Relaxed structures: R-3m Bi3Se4(0001) on Pnma MoO3(100)

5 cells of Bi3Se4(0001) on 6 of MoO3(100), with [10-10] along [001]; the film is strained by +4.1% and +2.2% in the plane and −5.2% along its normal. The learned potential PET-MAD placed the film on the substrate, for up to three pairs of terminations. DFT then relaxed up to 6 Å on each side of the interface, with the rest of the substrate held and the rest of the film rigid, and the same atoms of each slab alone.

The interface (15 Bi, 36 Mo, 108 O and 20 Se atoms), relaxed in r2SCAN+rVV10:
179
Lattice="0 7.8029 0 -11.0606 -3.9015 0 0 0 44.8" pbc="T T F"
O -10.141 0.112 6.601
O -6.455 0.112 6.601
O -2.768 0.112 6.601
O -10.141 4.014 6.601
O -6.455 4.014 6.601
O -2.768 4.014 6.601
Mo -10.141 0.282 8.257
Mo -6.454 0.282 8.257
Mo -2.768 0.282 8.257
Mo -10.141 4.184 8.257
Mo -6.454 4.184 8.257
Mo -2.768 4.184 8.257
O -10.143 -1.886 8.473
O -6.456 -1.886 8.473
O -10.143 2.015 8.473
O -6.456 2.015 8.473
O -2.769 2.015 8.473
O -2.769 5.917 8.473
O -8.299 -0.015 8.798
O -4.612 -0.015 8.798
O -0.925 -0.015 8.798
O -8.299 3.886 8.798
O -4.612 3.886 8.798
O -0.925 3.886 8.798
O -10.143 0.001 10.635
O -6.456 0.001 10.635
O -2.77 0.001 10.635
O -10.143 3.903 10.635
O -6.456 3.903 10.635
O -2.77 3.903 10.635
O -8.3 -2.022 10.935
O -8.3 1.88 10.935
O -4.614 1.88 10.935
O -0.927 1.88 10.935
O -4.614 5.781 10.935
O -0.927 5.781 10.935
Mo -8.297 -0.292 11.162
Mo -4.61 -0.292 11.162
Mo -0.923 -0.292 11.162
Mo -8.297 3.609 11.162
Mo -4.61 3.609 11.162
Mo -0.923 3.609 11.162
O -8.296 -0.134 12.827
O -4.609 -0.134 12.827
O -0.922 -0.134 12.827
O -8.296 3.767 12.827
O -4.609 3.767 12.827
O -0.922 3.767 12.827
O -10.139 -2.085 13.422
O -6.452 -2.085 13.422
O -10.139 1.817 13.422
O -6.452 1.817 13.422
O -2.765 1.817 13.422
O -2.765 5.718 13.422
Mo -10.139 -2.25 15.088
Mo -6.452 -2.25 15.088
Mo -10.139 1.651 15.088
Mo -6.452 1.651 15.088
Mo -2.765 1.651 15.088
Mo -2.765 5.553 15.088
O -10.139 -0.082 15.311
O -6.452 -0.082 15.311
O -2.765 -0.082 15.311
O -10.139 3.819 15.311
O -6.452 3.819 15.311
O -2.765 3.819 15.311
O -8.296 -1.951 15.619
O -8.296 1.95 15.619
O -4.609 1.95 15.619
O -0.922 1.95 15.619
O -4.609 5.852 15.619
O -0.922 5.852 15.619
O -10.139 -1.95 17.439
O -6.452 -1.95 17.439
O -10.139 1.951 17.439
O -6.452 1.951 17.439
O -2.765 1.951 17.439
O -2.765 5.852 17.439
O -8.296 0.082 17.747
O -4.609 0.082 17.747
O -0.922 0.082 17.747
O -8.296 3.984 17.747
O -4.609 3.984 17.747
O -0.922 3.984 17.747
Mo -8.296 -1.651 17.97
Mo -8.296 2.25 17.97
Mo -4.609 2.25 17.97
Mo -0.922 2.25 17.97
Mo -4.609 6.152 17.97
Mo -0.922 6.152 17.97
O -8.296 -1.817 19.636
O -8.296 2.085 19.636
O -4.609 2.085 19.636
O -0.922 2.085 19.636
O -4.609 5.986 19.636
O -0.922 5.986 19.636
O -10.139 0.134 20.23
O -6.452 0.134 20.23
O -2.765 0.134 20.23
O -10.139 4.035 20.23
O -6.452 4.035 20.23
O -2.765 4.035 20.23
Mo -10.14 0.304 21.892
Mo -6.453 0.303 21.893
Mo -2.766 0.304 21.892
Mo -10.138 4.207 21.891
Mo -6.452 4.206 21.89
Mo -2.768 4.207 21.891
O -10.149 -1.866 22.108
O -6.452 -1.866 22.107
O -10.129 2.035 22.111
O -6.452 2.033 22.115
O -2.773 2.034 22.113
O -2.759 5.937 22.108
O -8.296 -0.001 22.431
O -4.609 -0.002 22.431
O -0.922 0.01 22.427
O -8.294 3.924 22.424
O -4.61 3.924 22.425
O -0.923 3.914 22.426
O -10.136 -0.025 24.231
O -6.45 -0.034 24.231
O -2.764 -0.028 24.23
O -10.134 3.891 24.24
O -2.766 3.893 24.246
O -6.45 3.9 24.26
O -8.29 1.882 24.476
O -4.613 1.882 24.468
O -0.928 1.881 24.568
O -0.915 5.782 24.598
O -8.299 -2.021 24.707
O -4.606 5.782 24.719
Mo -8.294 -0.255 24.775
Mo -4.604 -0.254 24.776
Mo -0.917 -0.265 24.769
Mo -8.293 3.614 24.777
Mo -4.605 3.612 24.779
Mo -0.92 3.632 24.769
O -0.923 -0.098 26.441
O -8.299 0.025 26.432
O -4.601 0.036 26.432
O -0.91 3.77 26.444
O -8.313 3.632 26.458
O -4.593 3.619 26.46
Se -8.757 -2.022 28.633
Se -10.882 1.87 28.61
Se -6.507 1.864 28.588
Se -2.144 1.867 28.607
Se -4.278 5.781 28.635
Bi -10.942 -0.682 29.873
Bi -6.511 -0.673 29.875
Bi -2.081 -0.68 29.874
Bi -8.714 3.202 29.874
Bi -4.307 3.199 29.875
Se -10.938 -3.297 31.834
Se -8.736 0.597 31.823
Se -4.303 0.597 31.822
Se -6.518 4.515 31.845
Se -2.097 4.507 31.837
Bi -8.732 -1.952 33.349
Bi -10.944 1.949 33.349
Bi -6.52 1.949 33.349
Bi -2.096 1.949 33.349
Bi -4.308 5.851 33.349
Se -10.945 -0.636 34.894
Se -6.521 -0.636 34.894
Se -2.097 -0.636 34.894
Se -8.733 3.265 34.894
Se -4.309 3.265 34.894
Bi -10.943 -3.216 36.801
Bi -8.731 0.685 36.801
Bi -4.306 0.685 36.801
Bi -6.519 4.587 36.801
Bi -2.094 4.587 36.801
Se -8.733 -1.911 38.099
Se -10.945 1.99 38.099
Se -6.521 1.99 38.099
Se -2.097 1.99 38.099
Se -4.309 5.892 38.099

The strained slab of R-3m Bi3Se4(0001) alone (15 Bi and 20 Se atoms), relaxed in r2SCAN+rVV10:
35
Lattice="0 7.8029 0 -11.0606 -3.9015 0 0 0 23.04" pbc="T T F"
Se -8.725 -2.112 6.772
Se -10.937 1.789 6.772
Se -6.513 1.789 6.772
Se -2.089 1.789 6.772
Se -4.301 5.691 6.772
Bi -10.937 -0.813 8.071
Bi -6.513 -0.813 8.071
Bi -8.725 3.089 8.071
Bi -4.301 3.089 8.071
Bi -2.089 6.99 8.071
Se -10.942 -3.389 9.977
Se -8.73 0.512 9.977
Se -4.305 0.512 9.977
Se -6.518 4.414 9.977
Se -2.093 4.414 9.977
Bi -8.729 -2.078 11.517
Bi -10.941 1.824 11.517
Bi -6.517 1.824 11.517
Bi -2.093 1.824 11.517
Bi -4.305 5.725 11.517
Se -10.942 -0.762 13.063
Se -6.518 -0.762 13.063
Se -8.73 3.139 13.063
Se -4.306 3.139 13.063
Se -2.094 7.041 13.063
Bi -10.94 -3.342 14.969
Bi -8.727 0.559 14.969
Bi -4.303 0.559 14.969
Bi -6.515 4.461 14.969
Bi -2.091 4.461 14.969
Se -8.73 -2.037 16.267
Se -10.942 1.865 16.267
Se -6.518 1.865 16.267
Se -2.094 1.865 16.267
Se -4.306 5.766 16.267
